Relaxed structures: C2/m CuAl(11-2) on Fm-3m ZrO2(110)

1 cell of CuAl(11-2) on 3 of ZrO2(110), with [1-10] along [1-1-2]; the film is strained by +3.1% and −1.3% in the plane and −0.4% along its normal. The learned potential PET-MAD placed the film on the substrate, for up to three pairs of terminations. DFT then relaxed up to 6 Å on each side of the interface, with the rest of the substrate held and the rest of the film rigid, and the same atoms of each slab alone.

The strained slab of C2/m CuAl(11-2) alone (25 Al and 25 Cu atoms), relaxed in r2SCAN+rVV10:
50
Lattice="3.5926 5.0807 0 -7.1852 5.0807 0 0 0 25.6" pbc="T T F"
Cu -4.636 6.532 7.125
Al -4.558 4.171 7.368
Al 0.697 3.009 7.461
Cu -2.109 3.155 7.536
Al -2.344 5.705 7.45
Cu -6.748 5.528 7.789
Al 1.529 5.695 7.853
Al -3.343 8.182 8.211
Cu -0.562 7.13 8.356
Cu -0.556 4.67 8.81
Cu -0.662 2.226 9.437
Al -5.198 6.383 9.547
Al -2.71 3.721 9.842
Cu -5.251 3.86 9.951
Al 3.174 5.028 10.109
Cu 0.822 6.154 10.32
Al -1.745 6.353 10.392
Al 0.809 3.611 10.773
Cu -3.804 7.846 10.853
Cu -3.784 5.353 11.42
Cu -3.81 2.884 11.926
Al -1.233 2.038 11.98
Al -5.87 4.376 12.362
Cu 2.352 4.549 12.485
Al -0.004 5.697 12.646
Cu -2.365 6.841 12.803
Al -4.919 7.012 12.926
Cu 0.18 3.432 13.346
Al -2.393 4.302 13.311
Cu 0.182 0.953 13.87
Cu -3.412 8.621 14.4
Al -0.81 7.763 14.472
Al 1.712 5.048 14.88
Cu -0.86 5.224 14.979
Al -3.142 6.392 15.193
Cu 1.624 2.423 15.275
Al -0.936 2.587 15.418
Al -5.537 4.972 15.713
Cu -3.005 4.089 15.814
Cu 0.493 6.717 16.443
Cu 0.571 4.223 16.906
Al -4.07 8.468 16.928
Al -1.526 5.508 17.496
Cu -4.085 5.956 17.451
Al 0.9 2.054 17.803
Cu -1.485 3.068 17.754
Al 2.262 5.723 17.872
Al -3.975 3.46 18.041
Cu -6.149 4.79 18.162
Cu -2.472 7.468 18.454

The interface (25 Al, 25 Cu, 66 O and 33 Zr atoms), relaxed in r2SCAN+rVV10:
149
Lattice="3.5926 5.0807 0 -7.1852 5.0807 0 0 0 44.8" pbc="T T F"
O -5.389 3.863 6.836
O -1.797 3.863 6.836
O 1.796 3.863 6.836
O -5.389 6.308 6.836
O -1.796 6.308 6.836
O 1.797 6.308 6.836
Zr -3.592 5.079 7.099
Zr 0.001 5.079 7.099
Zr -3.592 10.16 7.099
Zr -1.795 2.539 8.49
Zr -5.387 7.62 8.49
Zr -1.795 7.62 8.49
O 0.001 1.272 8.673
O -3.591 3.796 8.672
O 0.002 3.796 8.672
O -3.592 6.353 8.673
O 0.001 6.353 8.673
O -3.591 8.877 8.672
Zr 0 0 10.54
O -1.796 1.271 10.466
O -5.389 3.819 10.466
O -1.796 3.819 10.466
O 1.797 3.819 10.466
Zr -3.593 5.081 10.54
Zr 0 5.081 10.54
O -5.388 6.352 10.466
O -1.796 6.352 10.466
O 0 1.27 12.255
Zr -1.796 2.54 12.255
Zr 1.796 2.54 12.255
O -3.593 3.81 12.255
O 0 3.81 12.255
O -3.593 6.351 12.255
O 0 6.351 12.255
Zr -1.796 7.621 12.255
O -3.593 8.891 12.255
Zr 0 0 14.051
O -1.796 1.27 14.051
O -5.389 3.811 14.051
O -1.796 3.811 14.051
O 1.796 3.81 14.051
Zr -3.593 5.081 14.051
Zr 0 5.081 14.051
O -5.389 6.351 14.051
O -1.796 6.351 14.051
O 0 1.27 15.848
Zr -1.796 2.54 15.848
Zr 1.796 2.54 15.848
O -3.593 3.81 15.848
O 0 3.81 15.848
O -3.593 6.351 15.848
O 0 6.351 15.848
Zr -1.796 7.621 15.848
O -3.593 8.891 15.848
Zr 0 0 17.644
O -1.796 1.27 17.644
O -5.389 3.811 17.644
O -1.796 3.811 17.644
O 1.796 3.81 17.644
Zr -3.593 5.081 17.644
Zr 0 5.081 17.644
O -5.389 6.351 17.644
O -1.796 6.351 17.644
O 0 1.27 19.44
Zr -1.796 2.54 19.44
Zr 1.796 2.54 19.44
O -3.593 3.81 19.44
O 0 3.81 19.44
O -3.593 6.351 19.44
O 0 6.351 19.44
Zr -1.796 7.621 19.44
O -3.593 8.891 19.44
Zr -0.002 0.04 21.221
O -1.777 3.655 21.2
Zr -3.541 5.03 21.184
O -5.31 6.184 21.209
O -1.797 6.222 21.222
O -1.749 8.749 21.236
O 1.668 3.656 21.309
Zr -0.046 5.019 21.271
O 1.749 6.206 21.306
O 0.084 1.422 22.899
O -3.56 8.972 22.914
O -3.535 3.935 23.003
Zr -1.766 7.669 23.027
Zr -1.829 2.515 23.139
O -0.078 6.463 23.147
Zr -5.272 7.515 23.064
O -3.474 6.435 23.152
O -0.382 3.991 23.259
O 1.784 3.719 24.631
O 1.983 6.198 24.637
Zr -7.095 5.033 24.655
Zr -3.634 4.979 24.811
Zr 0.262 5.163 24.845
O -5.385 6.18 24.773
O -1.845 8.692 24.81
O -2.583 3.275 25.272
O -1.772 5.855 25.283
Cu 2.085 3.593 26.55
Cu -5.473 6.23 26.834
Al -2.806 2.742 26.977
Cu -1.942 8.786 27.034
Al -1.623 6.335 27.068
Cu 0.639 5.377 27.612
Al 3.29 5.266 27.682
Al 0.433 2.854 28.037
Cu -3.737 7.423 28.033
Al -3.928 4.975 28.318
Cu -1.512 4.32 28.525
Cu -1.571 1.816 29.062
Cu 2.024 4.393 29.591
Al -2.478 8.636 29.622
Al -0.038 5.88 29.97
Cu -2.582 6.1 30.086
Al -4.922 7.172 30.204
Cu -0.079 3.237 30.461
Al -2.663 3.466 30.549
Al -0.096 0.684 30.933
Cu -4.694 4.936 31.001
Cu -1.121 7.533 31.535
Al 1.466 4.189 32.113
Cu -1.111 5.063 32.078
Al -3.195 6.559 32.5
Cu -5.751 6.732 32.623
Al -0.922 2.799 32.783
Cu -3.282 3.944 32.941
Al -2.244 9.195 33.064
Al 0.304 6.453 33.426
Cu -0.719 0.525 33.478
Cu -4.326 8.215 33.966
Al -1.751 4.906 34.624
Cu -4.309 5.7 34.553
Al 0.817 2.123 35.028
Cu -1.753 2.32 35.066
Al -4.152 3.407 35.256
Cu -6.451 4.623 35.441
Al 1.799 4.734 35.583
Cu -0.205 6.233 35.995
Al -3.453 7.364 36.147
Cu -0.423 3.817 36.568
Cu -0.385 1.348 37.051
Al -4.846 5.361 37.218
Al -2.507 2.749 37.53
Al -2.033 5.471 37.473
Cu -1.494 7.969 37.493
Al 1.447 2.778 37.82
Cu 1.214 5.276 37.909
Al -3.588 9.325 38.029

The strained slab of C2/m CuAl(11-2) alone (25 Al and 25 Cu atoms), relaxed in r2SCAN+rVV10:
50
Lattice="3.5926 5.0807 0 -7.1852 5.0807 0 0 0 25.6" pbc="T T F"
Cu 1.752 3.582 6.887
Cu -5.591 6.172 7.449
Cu -2.054 8.812 7.884
Al 3.065 5.231 8.016
Al -3.24 2.749 8.124
Cu 0.5 5.348 8.216
Al -1.883 6.42 8.217
Cu -4.07 7.618 8.616
Al 0.395 2.829 8.655
Al -4.119 5.1 9.108
Cu -1.605 4.254 9.167
Cu -1.579 1.742 9.686
Cu 1.997 4.372 10.212
Al -2.625 8.599 10.323
Al -0.091 5.852 10.609
Cu -2.622 6.053 10.801
Al -5.016 7.167 10.885
Cu -0.164 3.238 11.109
Al -2.735 3.419 11.203
Al -0.188 0.682 11.608
Cu -4.785 4.92 11.666
Cu -1.179 7.513 12.214
Cu -1.18 5.046 12.743
Al 1.398 4.172 12.778
Al -3.263 6.543 13.164
Cu -5.819 6.715 13.287
Al -0.99 2.783 13.448
Cu -3.351 3.927 13.605
Al -2.312 9.179 13.728
Cu 2.806 5.59 14.142
Al 0.236 6.436 14.091
Cu -4.394 8.199 14.63
Cu -4.377 5.684 15.218
Al -1.819 4.89 15.289
Al 0.749 2.107 15.692
Cu -1.821 2.304 15.73
Al -4.22 3.391 15.921
Cu -2.926 9.687 16.105
Al 1.731 4.718 16.247
Cu -0.273 6.217 16.66
Al -3.522 7.348 16.812
Cu -0.491 3.8 17.233
Cu -0.453 1.332 17.715
Al -4.914 5.345 17.883
Al -2.101 5.455 18.137
Al -2.575 2.733 18.194
Cu -1.562 7.953 18.158
Al 1.379 2.762 18.484
Cu 1.146 5.259 18.573
Al -3.656 9.309 18.693

The interface (25 Al, 25 Cu, 66 O and 33 Zr atoms), relaxed in r2SCAN+rVV10:
149
Lattice="3.5926 5.0807 0 -7.1852 5.0807 0 0 0 44.8" pbc="T T F"
O -5.389 3.863 6.846
O -1.797 3.863 6.846
O 1.796 3.863 6.846
O -5.389 6.308 6.847
O -1.796 6.308 6.847
O 1.797 6.308 6.847
Zr -3.592 5.079 7.11
Zr 0.001 5.079 7.11
Zr -3.592 10.16 7.11
Zr -1.795 2.539 8.501
Zr -5.387 7.62 8.501
Zr -1.795 7.62 8.501
O 0.001 1.272 8.683
O -3.591 3.796 8.682
O 0.002 3.796 8.682
O -3.592 6.353 8.683
O 0.001 6.353 8.683
O -3.591 8.877 8.682
O -1.796 1.271 10.477
O -5.389 3.819 10.477
O -1.796 3.819 10.477
O 1.797 3.819 10.477
O -5.388 6.352 10.477
O -1.796 6.352 10.477
Zr 0 0 10.55
Zr -3.593 5.081 10.55
Zr 0 5.081 10.55
O 0 1.27 12.266
Zr -1.796 2.54 12.266
Zr 1.796 2.54 12.266
O -3.593 3.81 12.266
O 0 3.81 12.266
O -3.593 6.351 12.266
O 0 6.351 12.266
Zr -1.796 7.621 12.266
O -3.593 8.891 12.266
Zr 0 0 14.062
O -1.796 1.27 14.062
O -5.389 3.811 14.062
O -1.796 3.811 14.062
O 1.796 3.81 14.062
Zr -3.593 5.081 14.062
Zr 0 5.081 14.062
O -5.389 6.351 14.062
O -1.796 6.351 14.062
O 0 1.27 15.858
Zr -1.796 2.54 15.858
Zr 1.796 2.54 15.858
O -3.593 3.81 15.858
O 0 3.81 15.858
O -3.593 6.351 15.858
O 0 6.351 15.858
Zr -1.796 7.621 15.858
O -3.593 8.891 15.858
Zr 0 0 17.654
O -1.796 1.27 17.654
O -5.389 3.811 17.654
O -1.796 3.811 17.654
O 1.796 3.81 17.654
Zr -3.593 5.081 17.654
Zr 0 5.081 17.654
O -5.389 6.351 17.654
O -1.796 6.351 17.654
O 0 1.27 19.451
Zr -1.796 2.54 19.451
Zr 1.796 2.54 19.451
O -3.593 3.81 19.451
O 0 3.81 19.451
O -3.593 6.351 19.451
O 0 6.351 19.451
Zr -1.796 7.621 19.451
O -3.593 8.891 19.451
Zr -3.61 5.049 21.226
Zr 0.016 5.073 21.22
O -5.41 6.18 21.23
O 1.809 6.186 21.224
O -1.739 8.716 21.247
Zr -3.586 10.124 21.206
O -1.861 3.642 21.27
O 1.794 3.647 21.268
O -1.784 6.181 21.282
O -0.063 3.929 23.013
O -3.621 6.468 23.002
O -3.508 8.981 22.995
O -0.035 1.385 23.056
Zr -1.789 2.572 23.106
O 0.074 6.47 23.057
Zr -5.392 7.606 23.111
Zr -1.816 7.584 23.142
O -3.632 3.913 23.155
O 1.805 3.804 24.71
Zr 0.002 5.087 24.729
Zr 3.532 5.077 24.7
O -1.816 6.142 24.7
Zr -3.579 5.123 24.772
O -5.358 6.172 24.784
O -1.754 1.245 24.985
O -1.686 3.68 24.963
O -1.993 8.699 25.02
Al -1.293 2.486 26.363
Cu 1.015 3.472 26.817
Al -2.067 8.665 26.835
Cu -5.835 6.155 26.944
Cu -3.388 2.813 27.536
Cu 2.978 4.932 27.669
Al -3.679 5.154 27.805
Al 0.349 5.503 27.786
Al -4.309 7.638 28.215
Cu -1.832 6.76 28.296
Cu -1.628 4.217 28.744
Cu -1.714 1.815 29.26
Al -6.348 6.035 29.377
Al -3.776 3.275 29.883
Cu -2.806 8.587 29.925
Al 2.013 4.608 29.96
Cu -0.329 5.75 30.211
Al -2.894 5.98 30.356
Al -0.357 3.199 30.717
Cu -4.983 7.456 30.806
Cu -4.955 4.961 31.336
Al 1.217 6.687 31.905
Cu -1.36 7.561 31.87
Al -3.444 9.058 32.292
Cu 1.185 4.15 32.414
Al -1.171 5.298 32.575
Cu -3.532 6.442 32.733
Al -6.086 6.614 32.856
Al -3.56 3.903 33.241
Cu -0.97 3.031 33.271
Cu 2.605 5.641 33.797
Cu -4.583 8.219 34.329
Al -1.991 7.363 34.427
Al 0.558 4.642 34.821
Cu -2.012 4.823 34.876
Al -4.344 5.969 35.084
Cu 0.478 2.05 35.238
Al -2.078 2.19 35.359
Al -3.146 9.693 35.61
Cu -4.14 3.686 35.747
Cu -0.649 6.311 36.388
Cu -0.629 3.846 36.835
Al -5.029 7.902 36.938
Al -2.713 5.259 37.329
Cu -5.219 5.458 37.392
Cu -2.696 2.738 37.666
Al 1.151 5.288 37.742
Al -1.954 7.974 37.659
Al -0.223 1.707 37.757
Cu -3.759 9.528 38.074

The strained slab of C2/m CuAl(11-2) alone (25 Al and 25 Cu atoms), relaxed in r2SCAN+rVV10:
50
Lattice="3.5926 5.0807 0 -7.1852 5.0807 0 0 0 25.6" pbc="T T F"
Cu 1.327 3.45 7.116
Cu -5.779 6.133 7.41
Al -0.769 2.379 7.49
Al -3.388 5.226 7.65
Al -2.034 8.86 7.709
Cu -3.252 2.791 7.817
Cu 2.942 4.973 8.088
Al 0.399 5.423 8.075
Al -4.241 7.55 8.623
Cu -1.705 6.704 8.662
Cu -1.632 4.208 9.115
Cu -1.719 1.77 9.755
Al -6.356 5.955 9.835
Al -3.784 3.264 10.162
Cu -2.74 8.506 10.309
Al 2.035 4.541 10.38
Cu -0.274 5.703 10.589
Al -2.836 5.876 10.708
Al -0.303 3.162 11.107
Cu -4.905 7.374 11.168
Cu -4.887 4.894 11.729
Al 1.283 6.628 12.285
Cu -1.294 7.502 12.25
Al -3.378 8.998 12.671
Cu 1.252 4.091 12.794
Al -1.105 5.238 12.955
Cu -3.465 6.383 13.112
Al -6.02 6.554 13.236
Al -3.493 3.843 13.621
Cu -0.904 2.972 13.651
Cu 2.671 5.581 14.177
Cu -4.517 8.159 14.709
Al -1.925 7.304 14.806
Al 0.624 4.582 15.201
Cu -1.946 4.764 15.256
Al -4.278 5.909 15.464
Cu 0.545 1.991 15.618
Al -2.012 2.131 15.739
Al -3.079 9.633 15.99
Cu -4.074 3.627 16.127
Cu -0.582 6.252 16.768
Cu -0.563 3.787 17.215
Al -4.963 7.843 17.318
Al -2.647 5.2 17.709
Cu -5.152 5.399 17.772
Cu -2.63 2.678 18.046
Al -1.888 7.915 18.039
Al -0.157 1.648 18.136
Al 1.218 5.228 18.122
Cu -3.693 9.468 18.453
